Relaxed surfaces of NiCdF6 (R-3)

Miller indices refer to the conventional cell with roughly a = 4.9 Å, c = 14.2 Å. A slab's termination, or an adsorbate's site, needn't be the most stable one. Unless it was free, the lattice is the bulk crystal's, which may come from another functional.

A (01-12) slab (3 Cd, 18 F and 3 Ni atoms), relaxed in r2SCAN+rVV10:
24
Lattice="4.8886 0 0 0 5.3826 0 0 0 24.6901" pbc="T T F"
F 0.614 0.578 7.134
F 4.104 2.421 8.093
F 3.317 0.022 8.178
Ni 4.792 0.88 8.675
Cd 2.464 3.585 9.021
F 1.376 1.722 9.207
F 0.568 4.715 9.267
F 4.05 1.242 10.308
F 3.526 3.96 10.956
F 1.242 3.132 11.476
F 1.755 0.21 11.668
Cd 0 1.414 12.345
Ni 2.444 4.105 12.345
F 3.134 2.618 13.022
F 3.646 5.078 13.214
F 1.363 4.25 13.734
F 0.839 1.586 14.382
F 4.32 3.496 15.423
F 3.512 1.106 15.483
Cd 2.424 4.626 15.669
Ni 0.097 1.948 16.015
F 1.572 2.806 16.512
F 0.785 0.408 16.598
F 4.275 2.25 17.556

A (0001) slab (6 Cd, 36 F and 6 Ni atoms), relaxed in r2SCAN+rVV10:
48
Lattice="4.8886 0 0 0 8.4673 0 0 0 28.1298" pbc="T T F"
F 2.847 0.356 8.189
F 4.026 6.101 8.243
F 3.151 2.79 8.446
F 0.893 1.758 8.456
F 0.802 4.258 8.628
Cd 4.874 8.261 8.659
F 1.427 6.63 8.888
Ni 2.376 1.595 9.4
Ni 0.184 5.546 9.558
F 3.885 1.314 10.332
F 3.892 4.489 10.344
F 1.584 0.272 10.399
F 4.359 6.98 10.527
F 1.855 2.737 10.627
F 1.288 5.236 10.909
Cd 4.787 2.954 11.723
Cd 2.419 7.022 11.684
F 3.217 5.354 12.924
F 0.693 1.231 12.979
F 0.679 7.187 13.041
F 3.018 2.879 13.071
F 3.424 8.466 13.05
F 0.933 4.276 13.16
Ni 0 0 14.065
Ni 2.444 4.234 14.065
F 3.956 4.192 14.97
F 1.464 0.002 15.079
F 4.21 1.28 15.088
F 1.871 5.588 15.058
F 1.671 3.113 15.206
F 4.196 7.237 15.151
Cd 2.469 1.445 16.446
Cd 0.102 5.513 16.407
F 3.601 3.231 17.221
F 3.034 5.731 17.503
F 0.53 1.487 17.603
F 3.304 8.196 17.731
F 0.996 3.978 17.786
F 1.003 7.153 17.797
Ni 4.705 2.922 18.572
Ni 2.512 6.873 18.73
F 3.461 1.837 19.242
Cd 0.015 0.206 19.471
F 4.087 4.21 19.502
F 1.738 5.678 19.684
F 3.996 6.709 19.674
F 0.863 2.366 19.887
F 2.042 8.112 19.941

A (01-12) slab (5 Cd, 30 F and 5 Ni atoms), relaxed in r2SCAN+rVV10 with the first 14 atoms held:
40
Lattice="4.8886 0 0 0 5.3826 0 0 0 31.9" pbc="T T F"
F 3.056 2.539 12.922
F 3.887 4.917 12.993
F 1.613 4.361 13.895
F 0.831 1.629 14.4
F 3.446 1.074 15.302
F 4.277 3.451 15.373
Ni 0 1.885 15.95
Cd 2.444 4.577 15.95
F 0.611 0.32 16.527
F 1.442 2.697 16.598
F 4.058 2.141 17.5
F 3.275 4.792 18.005
F 1.002 4.237 18.907
F 1.833 1.231 18.978
F 0.78 0.627 7.151
F 4.186 2.447 8.05
F 3.423 0.041 8.063
Ni 4.862 0.905 8.657
Cd 2.47 3.617 8.828
F 1.401 1.773 9.276
F 0.623 4.746 9.273
F 4.048 1.205 10.247
F 3.323 3.854 10.834
F 1.03 3.284 11.679
F 1.834 0.279 11.767
Cd 4.878 1.411 12.308
Ni 2.451 4.105 12.355
Ni 2.437 5.049 19.545
Cd 0.011 2.36 19.592
F 3.055 3.491 20.133
F 3.859 0.487 20.221
F 1.565 5.3 21.066
F 0.841 2.566 21.653
F 3.488 1.998 22.624
F 4.265 4.407 22.627
Cd 2.418 0.154 23.072
Ni 0.027 2.866 23.243
F 1.466 3.73 23.837
F 0.703 1.324 23.85
F 4.108 3.144 24.749
